Relaxed structures: Fm-3m RbBr(100) on I4/mmm Sr4As2O(001)

5 cells of RbBr(100) on 5 of Sr4As2O(001), with [03-1] along [2-10]; the film is strained by −0.2% and −0.2% in the plane and +0.3% along its normal. The learned potential PET-MAD placed the film on the substrate, for up to three pairs of terminations. DFT then relaxed up to 6 Å on each side of the interface, with the rest of the substrate held and the rest of the film rigid, and the same atoms of each slab alone.

The interface (30 As, 30 Br, 15 O, 30 Rb and 60 Sr atoms), relaxed in r2SCAN+rVV10:
165
Lattice="4.8388 9.6777 0 -9.6777 4.8388 0 0 0 56" pbc="T T F"
Sr 0.001 0.007 6.928
Sr -4.838 4.846 6.928
Sr 0.001 4.846 6.928
Sr -4.838 9.684 6.928
Sr 0.001 9.684 6.928
As -2.423 2.415 7.461
As -7.262 7.254 7.461
As -2.423 7.254 7.461
As 2.415 7.254 7.461
As -2.423 12.093 7.461
O -4.839 4.838 9.532
O 0 4.838 9.532
O -4.839 9.676 9.532
O 0 9.676 9.532
O 4.839 9.676 9.532
Sr -4.842 2.42 9.66
Sr -0.003 2.42 9.66
Sr -7.26 4.838 9.658
Sr -2.421 4.838 9.658
Sr 2.418 4.838 9.658
Sr -4.842 7.259 9.66
Sr -0.003 7.259 9.66
Sr -2.421 9.677 9.658
Sr 2.418 9.677 9.658
Sr -4.841 12.098 9.66
As -2.419 2.419 11.917
As -7.258 7.258 11.917
As -2.419 7.258 11.917
As 2.419 7.258 11.917
As -2.419 12.097 11.917
Sr 0 0 12.526
Sr -4.839 4.839 12.526
Sr 0 4.839 12.526
Sr -4.839 9.678 12.526
Sr 0 9.678 12.526
Sr -2.419 2.419 15.029
Sr -7.258 7.258 15.029
Sr -2.419 7.258 15.029
Sr 2.419 7.258 15.029
Sr -2.419 12.097 15.029
As 0 0 15.638
As -4.839 4.839 15.638
As 0 4.839 15.638
As -4.839 9.678 15.638
As 0 9.678 15.638
Sr -4.839 2.419 17.853
O -2.419 2.419 17.853
Sr 0 2.419 17.853
Sr -7.258 4.839 17.853
Sr -2.419 4.839 17.853
Sr 2.419 4.839 17.853
O -7.258 7.258 17.853
Sr -4.839 7.258 17.853
O -2.419 7.258 17.853
Sr 0 7.258 17.853
O 2.419 7.258 17.853
Sr -2.419 9.678 17.853
Sr 2.419 9.678 17.853
Sr -4.839 12.097 17.853
O -2.419 12.097 17.853
As 0 0 20.068
As -4.839 4.839 20.068
As 0 4.839 20.068
As -4.839 9.678 20.068
As 0 9.678 20.068
Sr -2.419 2.419 20.677
Sr -7.258 7.258 20.677
Sr -2.419 7.258 20.677
Sr 2.419 7.258 20.677
Sr -2.419 12.097 20.677
Sr 0 0 23.18
Sr -4.839 4.839 23.18
Sr 0 4.839 23.18
Sr -4.839 9.678 23.18
Sr 0 9.678 23.18
As -2.419 2.419 23.789
As -7.258 7.258 23.789
As -2.419 7.258 23.789
As 2.419 7.258 23.789
As -2.419 12.097 23.789
Sr -4.839 2.419 26.017
Sr 0 2.417 26.029
Sr -7.259 4.837 26.024
Sr -2.421 4.84 26.023
Sr -4.84 7.256 26.035
Sr 0.003 7.26 26.031
Sr -7.256 9.676 26.038
Sr -2.418 9.676 26.016
Sr 2.421 9.679 26.032
Sr -4.84 12.096 26.023
O -4.839 4.837 26.079
O 0 4.84 26.104
O -4.836 9.675 26.093
O 0.001 9.679 26.078
O 4.839 9.676 26.084
As -2.415 2.422 28.235
As -7.262 7.257 28.239
As -2.417 7.257 28.245
As 2.423 7.256 28.241
As -2.423 12.095 28.22
Sr -0.022 4.838 28.749
Sr -4.844 4.816 28.765
Sr -4.802 9.683 28.763
Sr -0.01 9.702 28.763
Sr -4.832 14.503 28.775
Rb 2.373 7.221 31.709
Rb -7.241 7.327 31.701
Rb -2.346 2.401 31.771
Br -4.897 4.785 31.825
Rb -2.419 7.213 31.784
Br 0.015 9.765 31.816
Rb -2.445 12.104 31.762
Br -0.018 4.846 31.865
Br -4.763 9.661 31.865
Br -4.832 14.468 31.882
Br -1.071 1.828 35.266
Rb -4.437 2.249 35.295
Rb -0.511 5.158 35.346
Rb -3.486 9.081 35.318
Br -6.861 9.507 35.257
Br -2.934 12.418 35.265
Br -3.864 5.722 35.355
Rb -7.297 6.084 35.366
Rb 3.381 8.132 35.358
Br -0.042 8.489 35.37
Rb -1.019 1.789 38.731
Br -4.406 2.273 38.731
Br -0.535 5.176 38.731
Rb -3.922 5.66 38.731
Br -7.31 6.144 38.731
Br 3.336 8.08 38.731
Rb -0.051 8.563 38.731
Br -3.438 9.047 38.731
Rb -6.826 9.531 38.731
Rb -2.955 12.434 38.731
Br -1.019 1.789 42.17
Rb -4.406 2.273 42.17
Rb -0.535 5.176 42.17
Br -3.922 5.66 42.17
Rb -7.31 6.144 42.17
Rb 3.336 8.08 42.17
Br -0.051 8.563 42.17
Rb -3.438 9.047 42.17
Br -6.826 9.531 42.17
Br -2.955 12.434 42.17
Rb -1.007 1.797 45.616
Br -4.41 2.271 45.609
Br -0.539 5.175 45.609
Rb -3.911 5.668 45.616
Br -7.314 6.142 45.609
Br 3.332 8.078 45.609
Rb -0.04 8.571 45.616
Br -3.443 9.046 45.609
Rb -6.814 9.539 45.616
Rb -2.943 12.442 45.616
Br -1.018 1.786 49.039
Rb -4.405 2.272 49.038
Rb -0.534 5.175 49.038
Br -3.922 5.657 49.039
Rb -7.308 6.143 49.038
Rb 3.337 8.078 49.038
Br -0.051 8.561 49.039
Rb -3.437 9.046 49.038
Br -6.825 9.528 49.039
Br -2.954 12.432 49.039

The strained slab of Fm-3m RbBr(100) alone (30 Br and 30 Rb atoms), relaxed in r2SCAN+rVV10:
60
Lattice="4.8388 9.6777 0 -9.6777 4.8388 0 0 0 30.24" pbc="T T F"
Rb -1.013 1.795 6.53
Br -4.401 2.28 6.532
Br -0.53 5.183 6.532
Rb -3.917 5.666 6.53
Br -7.304 6.151 6.532
Br 3.341 8.087 6.532
Rb -0.046 8.57 6.53
Br -3.433 9.055 6.532
Rb -6.82 9.537 6.53
Rb -2.949 12.441 6.53
Br -1.014 1.795 9.963
Rb -4.4 2.279 9.961
Rb -0.529 5.182 9.961
Br -3.917 5.666 9.963
Rb -7.303 6.15 9.961
Rb 3.342 8.085 9.961
Br -0.046 8.57 9.963
Rb -3.432 9.053 9.961
Br -6.82 9.537 9.963
Br -2.949 12.441 9.963
Rb -1.014 1.795 13.402
Br -4.401 2.279 13.402
Br -0.53 5.182 13.402
Rb -3.917 5.666 13.402
Br -7.305 6.15 13.402
Br 3.341 8.086 13.402
Rb -0.046 8.569 13.402
Br -3.433 9.053 13.402
Rb -6.821 9.537 13.402
Rb -2.95 12.441 13.402
Br -1.014 1.795 16.841
Rb -4.401 2.279 16.841
Rb -0.53 5.182 16.841
Br -3.917 5.666 16.841
Rb -7.305 6.15 16.841
Rb 3.341 8.086 16.841
Br -0.046 8.569 16.841
Rb -3.433 9.053 16.841
Br -6.821 9.537 16.841
Br -2.95 12.441 16.841
Rb -1.002 1.803 20.288
Br -4.406 2.277 20.281
Br -0.534 5.181 20.281
Rb -3.906 5.674 20.288
Br -7.309 6.148 20.281
Br 3.337 8.084 20.281
Rb -0.035 8.577 20.288
Br -3.438 9.052 20.281
Rb -6.809 9.545 20.288
Rb -2.938 12.448 20.288
Br -1.013 1.792 23.71
Rb -4.4 2.278 23.709
Rb -0.529 5.181 23.709
Br -3.917 5.663 23.71
Rb -7.303 6.149 23.709
Rb 3.342 8.084 23.709
Br -0.046 8.567 23.71
Rb -3.432 9.052 23.709
Br -6.82 9.534 23.71
Br -2.949 12.438 23.71
